Relaxed surfaces of Au2AgSc2InO6 (C2/m)

Miller indices refer to the conventional cell with roughly a = 12.3 Å, b = 3.2 Å, c = 16.8 Å, beta = 98.7°. A slab's termination, or an adsorbate's site, needn't be the most stable one. Unless it was free, the lattice is the bulk crystal's, which may come from another functional.

A (113) slab (8 Ag, 16 Au, 8 In, 48 O and 16 Sc atoms), relaxed in r2SCAN:
96
Lattice="6.4567 0 0 -0.0266 19.4949 0 0 0 24.267" pbc="T T F"
O 0.54 14.653 7.461
O 0.485 1.661 7.624
O 0.487 8.072 7.588
O 0.549 11.301 7.578
O 0.519 17.979 7.595
O 0.556 4.879 7.721
Au 2.507 11.343 8.093
In 5.909 12.99 8.1
Au 2.49 14.649 8.055
In 5.89 16.298 8.137
Sc 5.899 0.088 8.232
Au 2.505 4.879 8.227
Sc 5.903 6.493 8.236
Ag 2.473 8.129 8.244
Sc 5.959 9.659 8.203
Au 2.466 17.943 8.154
Ag 2.471 1.651 8.258
Sc 5.94 3.25 8.269
O 4.496 4.855 8.643
O 4.501 11.348 8.553
O 4.481 14.645 8.564
O 4.451 17.919 8.617
O 4.523 1.672 8.707
O 4.533 8.119 8.688
O 6.061 0.016 10.236
O 6.068 6.463 10.241
O 6.142 9.688 10.24
O 6.118 13.018 10.241
O 6.121 3.268 10.302
O 6.093 16.326 10.28
Sc 4.806 8.056 10.744
In 4.807 11.36 10.727
Sc 4.795 1.623 10.767
Sc 4.763 4.883 10.773
Au 1.638 9.695 10.807
Au 1.609 13.017 10.844
In 4.795 14.662 10.756
Sc 4.73 17.938 10.764
Ag 1.596 19.487 10.838
Au 1.625 3.253 10.855
Ag 1.625 6.506 10.862
Au 1.59 16.312 10.86
O 3.636 0.041 11.437
O 3.582 3.238 11.398
O 3.645 6.491 11.443
O 3.594 9.7 11.365
O 3.568 13.009 11.396
O 3.543 16.297 11.406
O 5.276 4.84 12.83
O 5.24 17.885 12.824
O 5.33 1.643 12.869
O 5.342 8.079 12.861
O 5.317 11.367 12.871
O 5.29 14.676 12.902
Au 0.83 1.628 13.412
Ag 0.832 4.889 13.429
Au 0.838 8.064 13.407
Au 0.82 11.359 13.423
Ag 0.803 17.87 13.405
Sc 4.149 -0.002 13.494
Sc 4.116 3.258 13.5
Sc 4.154 6.438 13.503
In 4.09 9.714 13.511
In 4.078 13.016 13.54
Au 0.79 14.681 13.46
Sc 4.079 16.32 13.523
O 2.79 1.614 13.965
O 2.85 4.866 14.031
O 2.791 8.05 13.987
O 2.767 11.358 14.026
O 2.743 14.688 14.027
O 2.817 17.913 14.026
O 4.415 0.026 15.624
O 4.388 3.209 15.56
O 4.352 16.257 15.579
O 4.434 6.457 15.65
O 4.404 9.731 15.703
O 4.384 13.029 15.714
Au 6.406 0.002 16.04
Sc 2.971 1.631 15.998
Ag 6.441 3.231 16.009
Sc 3.012 4.793 16.035
Ag 6.412 16.247 16.023
Sc 2.982 17.883 16.031
Au 6.419 6.433 16.113
In 2.995 8.078 16.13
Sc 2.926 14.718 16.064
Au 6.395 9.727 16.212
In 2.976 11.386 16.167
Au 6.378 13.033 16.174
O 1.899 0.002 16.546
O 1.97 3.22 16.643
O 1.909 6.398 16.672
O 1.879 13.075 16.689
O 1.941 16.304 16.679
O 1.888 9.723 16.805

A (10-3) slab (8 Ag, 16 Au, 8 In, 48 O and 16 Sc atoms), relaxed in r2SCAN:
96
Lattice="3.2505 0 0 0 38.7098 0 0 0 24.339" pbc="T T F"
O 0 3.579 7.488
O 0 9.991 7.55
O 0 35.912 7.572
O 0 22.94 7.66
O 0 29.299 7.673
O 0 16.414 7.787
Au 0 1.628 8.104
Sc 1.625 36.929 8.126
In 1.625 4.66 8.193
Au 0 8.052 8.162
Sc 1.625 23.958 8.235
Au 0 27.367 8.249
Sc 1.625 30.393 8.197
Ag 0 33.903 8.202
In 1.625 11.07 8.269
Au 0 14.475 8.312
Sc 1.625 17.497 8.338
Ag 0 20.957 8.287
O 0 31.809 8.552
O 0 38.363 8.599
O 0 6.075 8.693
O 0 18.899 8.705
O 0 25.38 8.694
O 0 12.48 8.752
O 1.625 30.3 10.193
O 1.625 36.667 10.174
O 1.625 4.427 10.336
O 1.625 17.385 10.335
O 1.625 23.727 10.263
O 1.625 10.848 10.408
Sc 0 31.576 10.619
Au 1.625 34.709 10.748
In 0 38.01 10.74
Sc 0 18.662 10.788
Sc 0 25.079 10.781
Ag 1.625 28.265 10.814
Au 1.625 2.474 10.926
In 0 5.74 10.893
Sc 0 12.163 10.921
Ag 1.625 15.352 10.912
Au 1.625 21.79 10.868
Au 1.625 8.915 11.022
O 1.625 32.762 11.304
O 1.625 26.218 11.376
O 1.625 0.51 11.463
O 1.625 13.332 11.485
O 1.625 19.852 11.464
O 1.625 6.963 11.593
O 0 30.986 12.746
O 0 18.098 12.875
O 0 24.618 12.854
O 0 37.44 12.876
O 0 5.188 13.035
O 0 11.731 12.963
Au 0 29.035 13.317
Ag 0 22.598 13.427
Sc 1.625 25.786 13.418
In 1.625 32.209 13.446
Au 0 35.475 13.413
Ag 0 9.685 13.525
Au 0 16.16 13.471
Au 0 3.24 13.591
Sc 1.625 12.87 13.558
Sc 1.625 19.288 13.551
In 1.625 38.649 13.599
Sc 1.625 6.373 13.72
O 0 27.101 13.931
O 0 20.565 14.004
O 0 33.522 14.003
O 0 7.649 14.146
O 0 14.222 14.076
O 0 1.282 14.165
O 1.625 12.57 15.645
O 1.625 19.051 15.634
O 1.625 25.47 15.587
O 1.625 31.874 15.646
O 1.625 38.297 15.741
O 1.625 6.14 15.787
Sc 0 20.453 16.001
Au 1.625 23.474 16.027
Ag 1.625 4.046 16.137
Sc 0 7.557 16.142
Au 1.625 10.582 16.09
Sc 0 13.991 16.104
Ag 1.625 16.993 16.053
In 0 26.879 16.07
In 0 33.29 16.146
Sc 0 1.02 16.213
Au 1.625 29.897 16.177
Au 1.625 36.321 16.235
O 1.625 21.535 16.552
O 1.625 8.65 16.666
O 1.625 15.01 16.679
O 1.625 2.038 16.767
O 1.625 27.958 16.789
O 1.625 34.37 16.851
